Relaxed surfaces of Er2Co2Sn (Cmmm)

Miller indices refer to the conventional cell with roughly a = 3.7 Å, b = 13.7 Å, c = 3.9 Å. A slab's termination, or an adsorbate's site, needn't be the most stable one. Unless it was free, the lattice is the bulk crystal's, which may come from another functional.

A (010) slab (16 Co, 16 Er and 8 Sn atoms), relaxed in r2SCAN:
40
Lattice="3.779 0 0 0 15.6021 0 0 0 28.9357" pbc="T T F"
Sn 1.889 10.064 7.764
Sn 1.889 13.34 7.765
Er 0 7.902 9.439
Er 0 15.501 9.439
Er 0 3.901 9.557
Er 0 11.701 9.706
Co 1.889 1.902 10.463
Co 1.889 5.899 10.462
Co 1.889 9.702 10.56
Co 1.889 13.701 10.562
Co 0 1.93 11.577
Co 0 5.872 11.576
Co 0 9.734 11.713
Co 0 13.667 11.714
Er 1.889 3.9 12.54
Er 1.889 0.017 12.625
Er 1.889 7.783 12.625
Er 1.889 11.701 12.704
Sn 0 1.954 14.412
Sn 0 5.846 14.412
Sn 0 9.755 14.524
Sn 0 13.647 14.524
Er 1.889 3.9 16.232
Er 1.889 7.818 16.311
Er 1.889 15.585 16.311
Er 1.889 11.702 16.396
Co 0 1.933 17.222
Co 0 5.866 17.222
Co 0 9.731 17.359
Co 0 13.673 17.359
Co 1.889 1.901 18.375
Co 1.889 5.9 18.374
Co 1.889 9.703 18.473
Co 1.889 13.7 18.474
Er 0 3.9 19.23
Er 0 11.702 19.379
Er 0 0.101 19.497
Er 0 7.7 19.497
Sn 1.889 2.263 21.172
Sn 1.889 5.539 21.171

A (010) slab (8 Co, 8 Er and 4 Sn atoms), relaxed in r2SCAN with the first 6 atoms held:
20
Lattice="3.779 0 0 0 7.8011 0 0 0 27.0769" pbc="T T F"
Co 0 1.95 11.646
Co 0 5.851 11.646
Er 1.889 0 12.609
Er 1.889 3.901 12.609
Sn 0 1.95 14.468
Sn 0 5.851 14.468
Sn 1.889 1.95 7.765
Sn 1.889 5.851 7.765
Er 0 0 9.471
Er 0 3.901 9.471
Co 1.889 1.95 10.499
Co 1.889 5.851 10.499
Er 1.889 0 16.294
Er 1.889 3.901 16.294
Co 0 1.95 17.294
Co 0 5.851 17.294
Co 1.889 1.95 18.408
Co 1.889 5.851 18.408
Er 0 0 19.344
Er 0 3.901 19.344

A (111) slab (16 Co, 16 Er and 8 Sn atoms), relaxed in r2SCAN:
40
Lattice="7.0845 0 0 2.0158 10.6732 0 0 0 24.3662" pbc="T T F"
Co 5.089 2.993 7.763
Co 6.097 8.33 7.763
Er 5.352 0.245 8.043
Sn 0.604 2.51 7.988
Er 6.36 5.582 8.043
Sn 1.612 7.847 7.988
Er 2.801 4.907 8.609
Er 3.809 10.243 8.609
Co 3.229 2.099 8.719
Co 4.237 7.435 8.719
Co 3.847 0.636 10.302
Co 4.854 5.973 10.302
Er 5.288 3.105 10.443
Er 6.296 8.442 10.443
Sn 6.559 0.092 10.94
Sn 7.567 5.429 10.94
Er 1.798 2.469 11.165
Er 2.806 7.806 11.165
Co 3.206 4.983 11.406
Co 4.214 10.319 11.406
Co 3.878 3.57 12.961
Co 4.886 8.907 12.961
Er 4.279 0.747 13.201
Er 5.287 6.083 13.201
Sn 6.602 3.124 13.427
Sn 7.61 8.461 13.427
Er 0.788 0.111 13.923
Er 1.796 5.448 13.923
Co 2.23 2.58 14.064
Co 3.238 7.917 14.064
Co 2.847 1.117 15.647
Co 3.855 6.454 15.647
Er 4.283 3.646 15.757
Er 5.291 8.983 15.757
Er 0.725 2.971 16.324
Er 1.733 8.308 16.324
Sn 5.473 0.706 16.378
Sn 6.481 6.043 16.378
Co 0.988 0.223 16.603
Co 1.996 5.559 16.603

A (041) slab (8 Co, 8 Er and 4 Sn atoms), relaxed in r2SCAN:
20
Lattice="3.779 0 0 1.8895 10.3671 0 0 0 23.8783" pbc="T T F"
Co 1.889 6.391 7.661
Er 1.889 9.137 8.054
Sn 1.889 1.378 8.152
Er 3.779 4.102 8.232
Co 3.779 7.095 8.594
Co 1.889 3.302 10.15
Er 1.889 6.218 10.481
Sn 3.779 8.892 10.661
Er 3.779 1.209 10.822
Co 3.779 4.097 11.019
Co 1.889 0.399 12.86
Er 1.889 3.287 13.057
Sn 3.779 5.972 13.216
Er 1.889 8.646 13.397
Co 3.779 1.194 13.729
Co 3.779 7.768 15.284
Er 1.889 0.397 15.647
Sn 3.779 3.118 15.729
Er 1.889 5.728 15.822
Co 1.889 8.474 16.216

A (061) slab (24 Co, 24 Er and 12 Sn atoms), relaxed in r2SCAN:
60
Lattice="3.779 0 0 0 27.0959 0 0 0 28.0979" pbc="T T F"
Co 0 20.299 7.746
Er 1.889 18.061 7.985
Er 0 22.877 8.706
Co 1.889 20.747 8.81
Sn 0 11.996 9.156
Sn 1.889 25.377 9.247
Co 1.889 3.211 9.663
Er 1.889 14.581 9.687
Co 0 16.812 9.686
Er 0 0.874 9.84
Er 1.889 5.826 10.494
Er 0 19.539 10.548
Co 0 3.727 10.701
Co 1.889 17.346 10.652
Sn 0 8.374 11.027
Sn 1.889 22.095 11.206
Co 0 13.3 11.454
Er 1.889 10.996 11.551
Co 1.889 26.848 11.592
Er 0 24.675 11.858
Er 1.889 2.536 12.414
Er 0 16.07 12.434
Co 1.889 13.858 12.465
Co 0 0.347 12.602
Sn 0 5.132 13.025
Sn 1.889 18.701 13.113
Co 0 9.876 13.407
Er 1.889 7.72 13.644
Co 1.889 23.483 13.688
Er 0 21.336 13.799
Er 0 12.642 14.298
Co 1.889 10.495 14.41
Er 1.889 26.258 14.456
Co 0 24.101 14.691
Sn 1.889 15.277 14.982
Sn 0 1.749 15.078
Co 0 6.534 15.5
Co 1.889 20.12 15.631
Er 1.889 4.345 15.689
Er 0 17.909 15.661
Er 0 9.303 16.24
Co 1.889 7.129 16.509
Er 1.889 22.981 16.546
Co 0 20.678 16.642
Sn 1.889 11.884 16.89
Sn 0 25.603 17.073
Co 0 3.154 17.401
Co 1.889 16.634 17.444
Er 0 14.44 17.548
Er 1.889 1.055 17.609
Er 0 6.007 18.262
Co 1.889 3.67 18.44
Co 0 17.167 18.41
Er 1.889 19.397 18.409
Sn 1.889 8.602 18.852
Sn 0 21.983 18.941
Co 1.889 13.232 19.286
Er 0 11.102 19.39
Er 1.889 15.919 20.111
Co 0 13.68 20.35
